Relaxed crystal structures

Y6O (R-3), relaxed in r2SCAN:
{"group": "R-3", "cell": {"a": 6.238, "c": 17.397}, "sites": [["Y", "18f", 0.3223, 0.0013, 0.0815], ["O", "3a", 0, 0, 0]]}

Y6N (R-3), relaxed in r2SCAN:
{"group": "R-3", "cell": {"a": 6.255, "c": 17.574}, "sites": [["Y", "18f", 0.3177, 0.0005, 0.0796], ["N", "3a", 0, 0, 0]]}

Y6F (R-3), no spin, relaxed in r2SCAN:
{"group": "R-3", "cell": {"a": 6.373, "c": 17.017}, "sites": [["Y", "18f", 0.3343, 0.0024, 0.0838], ["F", "3a", 0, 0, 0]]}

Y6B (R-3), no spin, relaxed in r2SCAN:
{"group": "R-3", "cell": {"a": 6.422, "c": 18.112}, "sites": [["Y", "18f", 0.3273, -0.0021, 0.0801], ["B", "3a", 0, 0, 0]]}
